Relaxed surfaces of Ba3YPd4 (P21/m)

Miller indices refer to the conventional cell with roughly a = 9.4 Å, b = 4.2 Å, c = 11.8 Å, beta = 91.2°. A slab's termination, or an adsorbate's site, needn't be the most stable one. Unless it was free, the lattice is the bulk crystal's, which may come from another functional.

A (001) slab (6 Ba, 8 Pd and 2 Y atoms), relaxed in r2SCAN:
16
Lattice="4.1375 0 0 0 9.3923 0 0 0 24.744" pbc="T T F"
Ba 1.034 1.374 7.909
Ba 1.034 6.09 7.91
Pd 3.103 8.404 8.846
Pd 3.103 3.795 8.936
Pd 3.103 1.505 10.419
Pd 3.103 5.878 10.722
Y 1.034 3.756 11.087
Ba 1.034 8.317 11.196
Ba 3.103 1.326 13.548
Y 3.103 5.887 13.657
Pd 1.034 3.764 14.022
Pd 1.034 8.138 14.325
Pd 1.034 5.847 15.808
Pd 1.034 1.239 15.898
Ba 3.103 3.553 16.834
Ba 3.103 8.269 16.835

A (21-1) slab (24 Ba, 32 Pd and 8 Y atoms), relaxed in r2SCAN:
64
Lattice="12.4578 0 0 2.9368 12.1682 0 0 0 26.0989" pbc="T T F"
Ba 3.376 8.962 7.934
Ba 1.698 3.036 8.054
Ba 9.086 8.976 8.096
Pd 7.724 0.19 8.197
Pd 4.556 11.87 8.196
Pd 3.382 5.882 8.393
Ba 10.76 0.495 8.61
Y 7.778 3.104 8.604
Pd 8.844 5.784 8.554
Ba 4.644 0.507 8.689
Ba 12.207 6.607 8.821
Pd 12.065 9.793 8.974
Pd 5.04 3.801 9.126
Pd 10.717 3.837 9.127
Y 6.18 6.503 9.323
Pd 6.299 9.596 9.268
Pd 3.09 2.263 10.86
Pd 9.131 2.455 10.93
Pd 4.665 8.286 11.069
Pd 10.261 8.294 11.149
Ba 4.513 11.547 11.178
Ba 10.594 11.543 11.153
Ba 3.08 5.472 11.342
Y 9.254 5.549 11.321
Ba 13.62 9.115 11.728
Ba 12.22 3.056 11.848
Pd 10.68 0.186 11.911
Ba 6.046 2.983 11.971
Y 7.517 9.037 11.957
Pd 6.419 6.277 12.087
Pd 12.047 6.324 12.052
Pd 7.571 12.079 12.062
Pd 10.572 5.053 14.037
Pd 6.096 10.808 14.047
Pd 11.724 10.855 14.012
Ba 9.16 1.981 14.128
Y 10.626 8.096 14.141
Pd 4.526 4.778 14.188
Ba 2.986 1.908 14.251
Ba 4.523 8.017 14.371
Y 8.889 11.584 14.778
Ba 15.062 11.66 14.757
Ba 7.549 5.59 14.946
Ba 13.63 5.585 14.921
Pd 7.882 8.838 14.95
Pd 13.478 8.846 15.029
Pd 6.075 2.509 15.169
Pd 12.116 2.701 15.239
Pd 11.844 7.536 16.83
Y 11.963 10.629 16.776
Pd 4.489 1.127 16.972
Pd 10.166 1.163 16.973
Pd 6.077 7.339 17.125
Ba 5.936 10.525 17.278
Ba 10.562 4.457 17.41
Y 7.428 1.86 17.494
Ba 4.446 4.469 17.488
Pd 9.299 11.349 17.545
Pd 14.761 11.25 17.706
Pd 7.482 4.774 17.901
Pd 13.587 5.262 17.903
Ba 1.05 1.928 18.045
Ba 9.057 8.156 18.003
Ba 2.31 8.171 18.165

A (211) slab (24 Ba, 32 Pd and 8 Y atoms), relaxed in r2SCAN with the first 32 atoms held:
64
Lattice="12.4578 0 0 -2.5597 12.2531 0 0 0 26.066" pbc="T T F"
Pd 9.979 2.904 10.891
Pd 8.879 9.067 10.943
Pd 4.422 3.16 10.985
Ba 5.41 0.041 11.191
Ba 11.503 0.011 11.154
Y 4.115 6.09 11.249
Ba 10.178 6.106 11.16
Pd 2.873 8.889 11.194
Y 7.158 3.655 11.826
Pd 8.4 0.857 11.881
Ba 1.094 3.64 11.916
Ba -0.231 9.735 11.921
Ba 5.862 9.705 11.884
Pd 2.393 0.679 12.132
Pd 6.85 6.586 12.091
Pd 1.293 6.842 12.184
Pd 8.605 5.411 13.882
Pd 7.505 11.574 13.934
Pd 3.048 5.667 13.975
Ba 10.129 2.518 14.145
Ba 4.036 2.548 14.182
Y 2.741 8.598 14.24
Ba 8.804 8.613 14.15
Pd 1.498 11.396 14.185
Y 5.783 6.163 14.817
Pd 7.025 3.364 14.872
Ba -0.28 6.147 14.906
Ba -1.605 12.242 14.912
Ba 4.488 12.212 14.875
Pd 1.019 3.186 15.123
Pd 5.476 9.093 15.081
Pd -0.081 9.349 15.175
Ba 11.421 3.54 7.937
Ba 4.136 9.893 8.018
Ba 10.259 9.73 8.071
Pd 11.224 0.469 8.178
Pd 5.766 0.823 8.232
Pd 10.291 6.448 8.205
Pd 4.272 6.374 8.448
Y 5.542 3.665 8.554
Ba 2.521 1.1 8.761
Ba 1.139 7.11 8.842
Ba 7.219 7.191 8.796
Y 8.485 1.184 9.081
Pd 8.247 4.152 9.14
Pd 7.078 10.653 9.071
Pd 2.644 4.284 9.188
Pd 1.201 10.301 9.182
Pd 8.697 1.952 16.884
Pd 7.254 7.969 16.878
Pd 1.651 8.101 16.926
Pd 2.82 1.6 16.995
Y 1.413 11.069 16.985
Ba 8.759 5.143 17.224
Ba 2.679 5.062 17.27
Ba 7.377 11.153 17.305
Y 4.356 8.588 17.512
Pd 5.626 5.879 17.618
Pd 4.132 11.43 17.834
Pd -0.392 5.805 17.861
Pd -1.326 11.784 17.887
Ba 5.762 2.36 18.048
Ba -0.361 2.523 17.995
Ba -1.523 8.713 18.129

A (100) slab (12 Ba, 16 Pd and 4 Y atoms), relaxed in r2SCAN:
32
Lattice="4.1375 0 0 0 11.7506 0 0 0 32.3818" pbc="T T F"
Ba 3.103 4.421 7.9
Ba 1.034 9.947 8.009
Pd 1.034 2.148 8.354
Pd 3.103 7.451 8.473
Ba 3.103 1.237 10.38
Pd 3.103 9.369 10.396
Pd 1.034 4.052 10.49
Y 1.034 6.927 10.467
Pd 3.103 7.463 12.473
Pd 1.034 2.281 12.631
Y 3.103 4.508 12.587
Ba 1.034 10.233 12.665
Pd 1.034 3.957 14.808
Ba 3.103 1.389 15.008
Ba 1.034 7.098 14.979
Pd 3.103 9.563 15.056
Pd 1.034 2.188 17.326
Ba 3.103 4.653 17.402
Ba 1.034 10.361 17.373
Pd 3.103 7.793 17.574
Ba 3.103 1.517 19.717
Y 1.034 7.243 19.795
Pd 3.103 9.469 19.751
Pd 1.034 4.287 19.909
Y 3.103 4.824 21.915
Pd 3.103 7.699 21.892
Pd 1.034 2.382 21.986
Ba 1.034 10.514 22.002
Pd 1.034 4.3 23.909
Pd 3.103 9.603 24.027
Ba 3.103 1.803 24.373
Ba 1.034 7.329 24.482

A (11-1) slab (36 Ba, 48 Pd and 12 Y atoms), relaxed in r2SCAN with the first 40 atoms held:
96
Lattice="10.2632 0 0 -3.7937 24.625 0 0 0 26.5716" pbc="T T F"
Pd 3.668 2.378 11.242
Pd 1.771 14.691 11.242
Pd 5.508 4.437 11.446
Pd 3.611 16.749 11.446
Pd 2.858 7.876 11.513
Pd 0.961 20.188 11.513
Pd 4.698 9.934 11.717
Pd 2.801 22.247 11.717
Y 2.767 5.094 12.344
Y 0.87 17.406 12.344
Ba 0.668 1.764 12.419
Ba 1.759 11.073 12.371
Ba -1.229 14.077 12.419
Ba -0.138 23.386 12.371
Ba -0.278 7.783 12.463
Ba -2.175 20.096 12.463
Pd 7.964 2.762 13.105
Pd 6.748 8.652 13.065
Pd 6.067 15.074 13.105
Pd 4.851 20.965 13.065
Pd -0.05 4.794 13.507
Pd -1.266 10.684 13.466
Pd -1.946 17.106 13.507
Pd -3.163 22.996 13.466
Ba 6.977 5.663 14.109
Ba 5.08 17.975 14.109
Ba 4.94 2.373 14.2
Y 3.931 8.352 14.228
Ba 6.03 11.682 14.153
Ba 3.043 14.685 14.2
Y 2.034 20.664 14.228
Ba 4.134 23.994 14.153
Pd 2 3.511 14.855
Pd 0.103 15.824 14.855
Pd 3.84 5.57 15.059
Pd 1.19 9.009 15.126
Pd 1.943 17.882 15.059
Pd -0.707 21.322 15.126
Pd 3.03 11.068 15.329
Pd 1.134 23.38 15.329
Ba 0.279 7.196 8.093
Ba -1.617 19.507 8.093
Pd 5.432 6.78 8.321
Pd 3.536 19.094 8.321
Ba 2.301 0.727 8.68
Ba 3.712 9.491 8.664
Ba 0.404 13.041 8.68
Ba 1.816 21.805 8.663
Y 4.327 4.258 9.004
Y 2.431 16.571 9.004
Pd 2.795 6.328 9.407
Pd 7.88 7.365 9.428
Pd 0.9 18.641 9.406
Pd 5.984 19.679 9.429
Pd 9.875 1.587 9.621
Pd 7.979 13.901 9.621
Pd 0.781 9.745 9.737
Pd -1.114 22.054 9.738
Pd 1.624 3.805 9.855
Pd -0.272 16.118 9.855
Ba 7.849 10.393 10.339
Ba 5.952 22.705 10.339
Ba 8.678 4.492 10.377
Ba 6.781 16.805 10.377
Ba 6.7 1.115 10.584
Ba 4.804 13.428 10.583
Y 5.513 7.166 10.98
Y 3.616 19.479 10.979
Y 1.186 6.281 15.593
Y -0.711 18.592 15.592
Ba 1.895 0.018 15.988
Ba -0.001 12.332 15.987
Ba 9.113 3.057 16.234
Ba 8.282 8.956 16.195
Ba 7.216 15.364 16.233
Ba 6.388 21.266 16.195
Pd 5.074 9.642 16.716
Pd 3.177 21.951 16.716
Pd 5.92 3.696 16.835
Pd 4.019 16.015 16.834
Pd 7.089 11.862 16.95
Pd 5.191 24.169 16.95
Pd 9.085 6.086 17.146
Pd 7.183 18.392 17.141
Pd 3.906 7.118 17.164
Pd 2.004 19.429 17.166
Y 2.372 9.186 17.568
Y 0.473 21.5 17.568
Ba 6.296 0.402 17.892
Ba 2.989 3.953 17.908
Ba 4.398 12.718 17.892
Ba 1.089 16.266 17.909
Pd 1.272 6.659 18.253
Pd -0.633 18.977 18.251
Ba 6.422 6.247 18.477
Ba 4.521 18.563 18.478

A (210) slab (24 Ba, 32 Pd and 8 Y atoms), relaxed in r2SCAN with the first 32 atoms held:
64
Lattice="11.7506 0 0 0.1999 12.516 0 0 0 26.8651" pbc="T T F"
Pd 7.812 1.732 11.004
Pd 4.324 4.856 11.009
Ba 4.643 1.595 11.125
Y 7.224 4.735 11.115
Y 4.726 7.781 11.188
Ba 7.308 10.921 11.179
Pd 7.627 7.66 11.295
Pd 4.138 10.784 11.299
Ba 10.374 2.963 12.676
Ba 1.524 6.051 12.713
Pd 9.487 6.121 12.651
Ba 10.426 9.201 12.695
Ba 1.576 12.288 12.731
Pd 9.778 12.375 12.655
Pd 2.172 2.876 12.753
Pd 2.464 9.13 12.757
Pd 7.812 4.467 14.108
Pd 4.324 7.591 14.113
Ba 4.643 4.331 14.229
Y 7.224 7.47 14.219
Ba 7.108 1.14 14.283
Y 4.726 10.517 14.292
Pd 3.938 1.004 14.403
Pd 7.627 10.396 14.399
Ba 1.376 2.508 15.835
Pd 9.578 2.595 15.759
Ba 10.374 5.699 15.781
Ba 1.524 8.786 15.817
Pd 9.487 8.857 15.755
Ba 10.426 11.936 15.799
Pd 2.172 5.612 15.857
Pd 2.464 11.866 15.861
Ba 4.6 11.723 7.777
Ba 7.34 8.431 7.952
Pd 4.402 2.509 8.147
Y 7.168 2.296 8.328
Pd 7.653 12.001 8.295
Pd 7.63 5.134 8.376
Y 4.833 5.333 8.366
Pd 4.298 8.232 8.455
Ba 10.328 0.1 9.376
Ba 1.54 3.228 9.395
Ba 10.466 6.361 9.512
Ba 1.554 9.439 9.527
Pd 9.521 3.391 9.562
Pd 2.461 6.417 9.658
Pd 9.737 9.423 9.672
Pd 2.372 12.505 9.715
Pd 7.73 7.24 17.109
Y 7.242 10.247 17.142
Pd 4.404 10.398 17.148
Y 4.559 0.776 17.168
Pd 3.898 3.681 17.333
Pd 7.494 0.621 17.361
Ba 4.615 7.216 17.491
Ba 7.149 3.96 17.55
Pd 2.203 1.767 18.61
Pd 9.5 11.34 18.573
Pd 10.044 4.912 18.703
Pd 1.648 8.075 18.748
Ba 10.313 1.82 18.999
Ba 10.171 8.22 19.036
Ba 1.468 4.979 19.088
Ba 1.874 11.212 19.075

A (212) slab (24 Ba, 32 Pd and 8 Y atoms), relaxed in r2SCAN with the first 30 atoms held:
64
Lattice="12.5176 0 0 5.2826 13.3658 0 0 0 25.7527" pbc="T T F"
Ba 5.676 3.449 10.823
Ba 11.914 3.5 10.829
Pd 7.139 6.404 10.756
Ba 3.801 7.062 10.904
Y 10.132 7.019 10.953
Pd 2.56 4.1 11.189
Pd 8.82 4.268 11.281
Pd 14.451 12.059 11.743
Pd 8.193 12.227 11.835
Ba 6.952 9.265 12.12
Y 13.138 9.308 12.071
Ba 11.357 12.827 12.195
Ba 17.594 12.878 12.201
Pd 16.131 9.923 12.268
Pd 10.207 9.54 12.395
Pd 10.328 5.307 13.357
Pd 4.404 4.924 13.485
Ba 2.941 1.969 13.552
Ba 9.178 2.02 13.558
Ba 13.584 5.582 13.633
Y 7.397 5.539 13.682
Pd 12.342 2.62 13.918
Pd 6.084 2.787 14.01
Pd 11.716 10.578 14.471
Pd 5.458 10.746 14.564
Ba 4.216 7.784 14.849
Y 10.403 7.827 14.8
Ba 8.622 11.346 14.924
Ba 14.859 11.397 14.93
Pd 13.396 8.442 14.997
Ba 6.472 8.784 7.866
Ba 2.239 5.13 7.994
Ba 8.467 5.111 8.063
Pd 15.72 8.146 8.125
Pd 9.816 7.911 8.268
Y 12.871 8.473 8.549
Pd 11.606 5.892 8.64
Pd 5.386 6.086 8.572
Ba 8.811 0.746 9.225
Pd 17.051 13.3 9.214
Pd 5.715 0.331 9.337
Ba 9.743 10.756 9.307
Ba 2.519 0.861 9.387
Y 15.841 10.662 9.581
Pd 12.899 11.011 9.718
Pd 6.307 11.273 9.707
Pd 13.134 6.738 10.723
Pd 7.401 8.108 15.03
Pd 1.711 3.573 16.046
Pd 7.636 3.836 16.035
Y 4.695 4.184 16.171
Ba 12.733 0.619 16.366
Pd 9.537 1.15 16.416
Ba 10.792 4.09 16.446
Ba 6.442 0.735 16.527
Pd 3.484 1.547 16.539
Pd 8.929 8.955 17.113
Y 7.665 6.374 17.204
Pd 15.149 8.76 17.181
Pd 10.719 6.935 17.485
Pd 4.815 6.701 17.627
Ba 12.068 9.735 17.69
Ba 5.779 9.717 17.759
Ba 14.063 6.062 17.887

A (011) slab (18 Ba, 24 Pd and 6 Y atoms), relaxed in r2SCAN:
48
Lattice="9.3923 0 0 -0.2501 12.4552 0 0 0 26.5193" pbc="T T F"
Ba 7.642 10.535 7.545
Ba 7.872 5.603 7.77
Ba 3.089 9.742 7.766
Pd 5.239 7.577 8.392
Y 3.666 5.305 8.483
Pd 8.206 3.005 9.164
Pd 3.541 2.701 9.374
Pd 7.747 8.248 9.382
Pd 0.628 10.065 9.551
Pd 1.28 4.299 9.673
Pd 5.529 9.956 9.711
Pd 5.758 4.346 9.945
Ba 1.101 0.985 10.327
Ba 5.896 1 10.455
Ba 1.012 7.186 10.79
Y 5.706 7.033 11.134
Ba 3.273 10.173 11.848
Y 3.454 3.986 11.886
Ba 8.185 4.054 11.932
Ba 7.909 10.197 11.919
Pd 3.582 1.091 12.805
Pd 8.233 1.004 12.872
Pd 3.505 6.836 12.968
Pd 7.853 7.148 13.104
Pd 1.289 2.558 13.416
Pd 5.637 2.87 13.551
Pd 0.909 8.703 13.647
Pd 5.561 8.615 13.714
Ba 0.957 5.652 14.587
Y 5.688 5.72 14.633
Ba 0.983 11.964 14.6
Ba 5.62 11.988 14.671
Y 3.436 2.674 15.385
Ba 8.13 2.52 15.729
Ba 3.247 8.706 16.064
Ba 8.042 8.721 16.192
Pd 3.384 5.36 16.574
Pd 7.862 5.407 16.846
Pd 3.363 12.205 16.808
Pd 8.265 12.097 16.968
Pd 1.395 1.459 17.137
Pd 5.601 7.005 17.146
Pd 0.937 6.702 17.356
Y 5.476 4.401 18.037
Pd 3.903 2.13 18.127
Ba 1.27 4.103 18.749
Ba 5.803 12.419 18.754
Ba 1.25 11.627 18.974
